Relaxed crystal structures

Na8Tl7Ni8GeF48 (C2), relaxed in HSE06:
{"group": "C2", "cell": {"a": 11.09, "b": 19.099, "c": 9.714, "beta": 90.05}, "sites": [["Na", "4c", 0.0018, 0, 0.7526], ["Na", "4c", 0.0026, 0.4966, 0.2526], ["Na", "4c", 0.2445, 0.2511, 0.751], ["Na", "4c", 0.2457, 0.2466, 0.2502], ["Tl", "2a", 0, 0.1653, 0], ["Tl", "2a", 0, 0.6651, 0], ["Tl", "2b", 0, 0.3334, 0.5], ["Tl", "4c", 0.2494, 0.4153, 0.0008], ["Tl", "4c", 0.25, 0.0823, 0.5006], ["Ni", "2a", 0, 0.3322, 0], ["Ni", "2a", 0, 0.8321, 0], ["Ni", "2b", 0, 0.1644, 0.5], ["Ni", "2b", 0, 0.6697, 0.5], ["Ni", "4c", 0.2419, 0.9145, 0.5007], ["Ni", "4c", 0.2498, 0.5822, 0.9996], ["Ge", "2b", 0, 0.832, 0.5], ["F", "4c", 0.0618, 0.7609, 0.3973], ["F", "4c", 0.0724, 0.2542, 0.889], ["F", "4c", 0.0718, 0.7538, 0.8873], ["F", "4c", 0.0725, 0.8984, 0.3963], ["F", "4c", 0.078, 0.2357, 0.3846], ["F", "4c", 0.0801, 0.5951, 0.3885], ["F", "4c", 0.0807, 0.4074, 0.8885], ["F", "4c", 0.0812, 0.9075, 0.8878], ["F", "4c", 0.082, 0.0878, 0.388], ["F", "4c", 0.0971, 0.0845, 0.8891], ["F", "4c", 0.097, 0.585, 0.8869], ["F", "4c", 0.1177, 0.4187, 0.3796], ["F", "4c", 0.1343, 0.8359, 0.6046], ["F", "4c", 0.1515, 0.6665, 0.6064], ["F", "4c", 0.1529, 0.8351, 0.1109], ["F", "4c", 0.1537, 0.3342, 0.1115], ["F", "4c", 0.1548, 0.1604, 0.6159], ["F", "4c", 0.1663, 0.9928, 0.6048], ["F", "4c", 0.1694, 0.157, 0.1111], ["F", "4c", 0.1689, 0.6578, 0.1123], ["F", "4c", 0.1774, 0.0036, 0.1122], ["F", "4c", 0.178, 0.5047, 0.1117], ["F", "4c", 0.1854, 0.493, 0.6132], ["F", "4c", 0.1922, 0.3403, 0.6104]]}

Na8Tl7Ni8SbF48 (P3), relaxed in HSE06:
{"group": "P3", "cell": {"a": 11.109, "c": 9.641}, "sites": [["Na", "1a", 0, 0, 0], ["Na", "1a", 0, 0, 0.4994], ["Na", "3d", 0.0135, 0.506, 0.996], ["Na", "3d", 0.5012, 0.0087, 0.4949], ["Tl", "1b", "1/3", "2/3", 0.7359], ["Tl", "3d", 0.1607, 0.8272, 0.2526], ["Tl", "3d", 0.3332, 0.1664, 0.7519], ["Ni", "1b", "1/3", "2/3", 0.2504], ["Ni", "1c", "2/3", "1/3", 0.7504], ["Ni", "3d", 0.1658, 0.8325, 0.7458], ["Ni", "3d", 0.3316, 0.1583, 0.2489], ["Sb", "1c", "2/3", "1/3", 0.1972], ["F", "3d", 0.0077, 0.6802, 0.6367], ["F", "3d", 0.0098, 0.1805, 0.639], ["F", "3d", 0.0116, 0.8262, 0.8622], ["F", "3d", 0.0131, 0.3289, 0.8585], ["F", "3d", 0.1708, 0.0039, 0.1462], ["F", "3d", 0.1711, 0.4867, 0.6302], ["F", "3d", 0.1754, 0.6831, 0.8544], ["F", "3d", 0.1775, 0.6643, 0.3607], ["F", "3d", 0.1904, 0.5085, 0.1366], ["F", "3d", 0.1954, 0.1788, 0.3692], ["F", "3d", 0.3188, 0.0033, 0.3679], ["F", "3d", 0.3299, 0.3124, 0.138], ["F", "3d", 0.4659, 0.1366, 0.1352], ["F", "3d", 0.5102, 0.1849, 0.6376], ["F", "3d", 0.5111, 0.3274, 0.8639], ["F", "3d", 0.5146, 0.3143, 0.3357]]}

Na8Tl7PbNi8F48 (P312), relaxed in HSE06:
{"group": "P312", "cell": {"a": 11.117, "c": 9.652}, "sites": [["Na", "2g", 0, 0, 0.2497], ["Na", "6l", 0.0016, 0.5007, 0.249], ["Tl", "1c", "1/3", "2/3", 0], ["Tl", "3j", 0.8332, 0.1668, 0], ["Tl", "3k", 0.1669, 0.8331, 0.5], ["Pb", "1f", "2/3", "1/3", 0.5], ["Ni", "1d", "1/3", "2/3", 0.5], ["Ni", "1e", "2/3", "1/3", 0], ["Ni", "3j", 0.1666, 0.8334, 0], ["Ni", "3k", 0.8349, 0.1651, 0.5], ["F", "6l", 0.0104, 0.1832, 0.8884], ["F", "6l", 0.0107, 0.3276, 0.1114], ["F", "6l", 0.1729, 0.4895, 0.8882], ["F", "6l", 0.1811, 0.0093, 0.3882], ["F", "6l", 0.1834, 0.5109, 0.388], ["F", "6l", 0.3265, 0.0101, 0.6124], ["F", "6l", 0.4823, 0.1676, 0.3857], ["F", "6l", 0.5107, 0.1832, 0.8882]]}

Na8Tl7PbNi8F48 (P3), relaxed in r2SCAN:
{"group": "P3", "cell": {"a": 11.11, "c": 9.24}, "sites": [["Na", "1a", 0, 0, 0], ["Na", "1a", 0, 0, 0.4983], ["Na", "3d", 0.0133, 0.506, 0.0032], ["Na", "3d", 0.5051, 0.0132, 0.5049], ["Tl", "1b", "1/3", "2/3", 0.2706], ["Tl", "3d", 0.1648, 0.3339, 0.7445], ["Tl", "3d", 0.3335, 0.1669, 0.243], ["Pb", "1c", "2/3", "1/3", 0.8012], ["Ni", "1b", "1/3", "2/3", 0.7468], ["Ni", "1c", "2/3", "1/3", 0.2436], ["Ni", "3d", 0.1664, 0.3335, 0.253], ["Ni", "3d", 0.3301, 0.1676, 0.7489], ["F", "3d", 0.009, 0.3287, 0.3642], ["F", "3d", 0.0107, 0.8309, 0.362], ["F", "3d", 0.0145, 0.186, 0.1311], ["F", "3d", 0.016, 0.6846, 0.135], ["F", "3d", 0.1664, 0.6834, 0.3747], ["F", "3d", 0.1716, 0.1632, 0.8549], ["F", "3d", 0.1754, 0.4922, 0.1429], ["F", "3d", 0.1793, 0.5142, 0.6321], ["F", "3d", 0.1874, 0.6759, 0.864], ["F", "3d", 0.1887, 0.015, 0.6268], ["F", "3d", 0.3253, 0.3151, 0.6288], ["F", "3d", 0.3273, 0.0131, 0.8661], ["F", "3d", 0.4567, 0.3143, 0.8769], ["F", "3d", 0.489, 0.1789, 0.6478], ["F", "3d", 0.5125, 0.3276, 0.3597], ["F", "3d", 0.5138, 0.1831, 0.1254]]}

Na8Tl7Ni8(BF4)F44 (P1), relaxed in HSE06:
{"group": "P1", "cell": {"a": 10.967, "b": 11.096, "c": 9.681, "alpha": 89.08, "beta": 90.61, "gamma": 119.62}, "sites": [["Na", "1a", 0, 0, 0], ["Na", "1a", -0.0186, 0.0081, 0.5101], ["Na", "1a", 0.0091, 0.5151, 0.0032], ["Na", "1a", -0.0108, 0.5007, 0.5188], ["Na", "1a", 0.4821, -0.003, -0.0027], ["Na", "1a", 0.517, 0.0117, 0.5099], ["Na", "1a", 0.4985, 0.5111, -0.0059], ["Na", "1a", 0.5048, 0.5061, 0.5067], ["B", "1a", 0.1941, 0.3208, 0.2967], ["Tl", "1a", 0.3341, 0.1745, 0.7476], ["Tl", "1a", 0.1617, 0.8369, 0.2672], ["Tl", "1a", 0.3298, 0.6748, 0.7464], ["Tl", "1a", 0.6667, 0.3367, 0.2485], ["Tl", "1a", 0.8433, 0.1659, 0.8022], ["Tl", "1a", 0.6573, 0.8344, 0.2449], ["Tl", "1a", 0.8294, 0.6667, 0.7483], ["Ni", "1a", 0.3272, 0.1707, 0.2616], ["Ni", "1a", 0.1706, 0.3452, 0.7468], ["Ni", "1a", 0.3193, 0.664, 0.243], ["Ni", "1a", 0.1639, 0.8435, 0.7448], ["Ni", "1a", 0.8334, 0.1663, 0.2049], ["Ni", "1a", 0.67, 0.3321, 0.7577], ["Ni", "1a", 0.827, 0.6695, 0.2521], ["Ni", "1a", 0.6626, 0.8344, 0.7392], ["F", "1a", 0.0069, 0.1884, 0.6533], ["F", "1a", 0.486, 0.3238, 0.359], ["F", "1a", 0.3198, 0.3359, 0.6341], ["F", "1a", 0.1884, 0.2097, 0.3809], ["F", "1a", 0.1774, 0.5, 0.6274], ["F", "1a", 0.3277, 0.0199, 0.3724], ["F", "1a", 0.3263, 0.4999, 0.8515], ["F", "1a", 0.1725, 0.0199, 0.1604], ["F", "1a", 0.1807, 0.1969, 0.8656], ["F", "1a", 0.2578, 0.3109, 0.1745], ["F", "1a", 0.0261, 0.3598, 0.8544], ["F", "1a", 0.478, 0.1826, 0.1416], ["F", "1a", 0.0099, 0.691, 0.6338], ["F", "1a", 0.4787, 0.8027, 0.3646], ["F", "1a", 0.3188, 0.8423, 0.6361], ["F", "1a", 0.1772, 0.6712, 0.3705], ["F", "1a", 0.1683, 1.0014, 0.6348], ["F", "1a", 0.2812, 0.4479, 0.3575], ["F", "1a", 0.3085, 0.9949, 0.8635], ["F", "1a", 0.1832, 0.5387, 0.1259], ["F", "1a", 0.1719, 0.695, 0.8569], ["F", "1a", 0.3252, 0.8326, 0.1506], ["F", "1a", 0.0055, 0.8307, 0.8571], ["F", "1a", 0.4802, 0.6671, 0.1403], ["F", "1a", 0.5124, 0.1857, 0.6425], ["F", "1a", 1.0593, 0.2977, 0.281], ["F", "1a", 0.8191, 0.3175, 0.66], ["F", "1a", 0.7112, 0.1902, 0.354], ["F", "1a", 0.6759, 0.4857, 0.6361], ["F", "1a", 0.8386, 0.0197, 0.3253], ["F", "1a", 0.8176, 0.494, 0.866], ["F", "1a", 0.65, 0.0062, 0.1419], ["F", "1a", 0.667, 0.1813, 0.8802], ["F", "1a", 0.8274, 0.3298, 0.1269], ["F", "1a", 0.511, 0.3316, 0.8634], ["F", "1a", 0.9131, 0.1482, 0.0359], ["F", "1a", 0.5042, 0.6927, 0.6258], ["F", "1a", 0.9803, 0.8215, 0.3675], ["F", "1a", 0.8058, 0.8184, 0.6231], ["F", "1a", 0.6742, 0.6728, 0.3609], ["F", "1a", 0.6862, 1.0081, 0.6517], ["F", "1a", 0.825, 0.5122, 0.3634], ["F", "1a", 0.8212, 0.9654, 0.8507], ["F", "1a", 0.6757, 0.5127, 0.14], ["F", "1a", 0.6595, 0.6752, 0.8487], ["F", "1a", 0.8155, 0.8137, 0.1338], ["F", "1a", 0.5093, 0.8311, 0.8583], ["F", "1a", 0.988, 0.6857, 0.1438]]}

Na8Tl7Ni8GaF48 (P312), relaxed in HSE06:
{"group": "P312", "cell": {"a": 10.994, "c": 9.713}, "sites": [["Na", "2g", 0, 0, 0.2509], ["Na", "6l", 0.5023, 0.0053, 0.2527], ["Tl", "1c", "1/3", "2/3", 0], ["Tl", "3j", 0.8337, 0.1663, 0], ["Tl", "3k", 0.1656, 0.8344, 0.5], ["Ni", "1d", "1/3", "2/3", 0.5], ["Ni", "1e", "2/3", "1/3", 0], ["Ni", "3j", 0.1669, 0.8331, 0], ["Ni", "3k", 0.8266, 0.1734, 0.5], ["Ga", "1f", "2/3", "1/3", 0.5], ["F", "6l", 0.0113, 0.1826, 0.887], ["F", "6l", 0.0106, 0.3275, 0.1137], ["F", "6l", 0.1709, 0.489, 0.8879], ["F", "6l", 0.1819, 0.5095, 0.3882], ["F", "6l", 0.1907, 0.0165, 0.3885], ["F", "6l", 0.3326, 0.0124, 0.6095], ["F", "6l", 0.5102, 0.1825, 0.888], ["F", "6l", 0.5146, 0.1921, 0.3944]]}

Na8Tl7Ni8FeF48 (P312), relaxed in HSE06:
{"group": "P312", "cell": {"a": 11.013, "c": 9.694}, "sites": [["Na", "2g", 0, 0, 0.2507], ["Na", "6l", 0.502, 0.0048, 0.2523], ["Tl", "1c", "1/3", "2/3", 0], ["Tl", "3j", 0.8336, 0.1664, 0], ["Tl", "3k", 0.1658, 0.8342, 0.5], ["Ni", "1d", "1/3", "2/3", 0.5], ["Ni", "1e", "2/3", "1/3", 0], ["Ni", "3j", 0.1669, 0.8331, 0], ["Ni", "3k", 0.8279, 0.1721, 0.5], ["Fe", "1f", "2/3", "1/3", 0.5], ["F", "6l", 0.0112, 0.1828, 0.8871], ["F", "6l", 0.0106, 0.3275, 0.1135], ["F", "6l", 0.1711, 0.4891, 0.8879], ["F", "6l", 0.182, 0.5097, 0.3881], ["F", "6l", 0.1893, 0.0154, 0.3884], ["F", "6l", 0.3318, 0.0121, 0.6097], ["F", "6l", 0.5103, 0.1825, 0.8881], ["F", "6l", 0.5105, 0.1895, 0.3933]]}

Na8Tl7Ni8ScF48 (P312), relaxed in HSE06:
{"group": "P312", "cell": {"a": 11.046, "c": 9.668}, "sites": [["Na", "2g", 0, 0, 0.2505], ["Na", "6l", 0.5007, 0.0029, 0.2514], ["Tl", "1c", "1/3", "2/3", 0], ["Tl", "3j", 0.8335, 0.1665, 0], ["Tl", "3k", 0.1661, 0.8339, 0.5], ["Ni", "1d", "1/3", "2/3", 0.5], ["Ni", "1e", "2/3", "1/3", 0], ["Ni", "3j", 0.1668, 0.8332, 0], ["Ni", "3k", 0.8299, 0.1701, 0.5], ["Sc", "1f", "2/3", "1/3", 0.5], ["F", "6l", 0.0109, 0.1829, 0.8874], ["F", "6l", 0.0106, 0.3274, 0.113], ["F", "6l", 0.1716, 0.4892, 0.8879], ["F", "6l", 0.1825, 0.5101, 0.388], ["F", "6l", 0.1869, 0.0136, 0.3882], ["F", "6l", 0.3305, 0.0116, 0.6105], ["F", "6l", 0.5031, 0.1835, 0.391], ["F", "6l", 0.5105, 0.1827, 0.888]]}

Na8Tl7Ni8InF48 (P312), relaxed in HSE06:
{"group": "P312", "cell": {"a": 11.067, "c": 9.652}, "sites": [["Na", "2g", 0, 0, 0.2504], ["Na", "6l", 0.5004, 0.0016, 0.2508], ["Tl", "1c", "1/3", "2/3", 0], ["Tl", "3j", 0.8334, 0.1666, 0], ["Tl", "3k", 0.1664, 0.8336, 0.5], ["Ni", "1d", "1/3", "2/3", 0.5], ["Ni", "1e", "2/3", "1/3", 0], ["Ni", "3j", 0.1667, 0.8333, 0], ["Ni", "3k", 0.8313, 0.1687, 0.5], ["In", "1f", "2/3", "1/3", 0.5], ["F", "6l", 0.0108, 0.183, 0.8875], ["F", "6l", 0.0106, 0.3275, 0.1127], ["F", "6l", 0.1719, 0.4893, 0.8878], ["F", "6l", 0.1827, 0.5103, 0.3879], ["F", "6l", 0.1854, 0.0124, 0.3881], ["F", "6l", 0.3292, 0.0112, 0.6112], ["F", "6l", 0.4974, 0.1788, 0.3895], ["F", "6l", 0.5105, 0.1828, 0.8879]]}
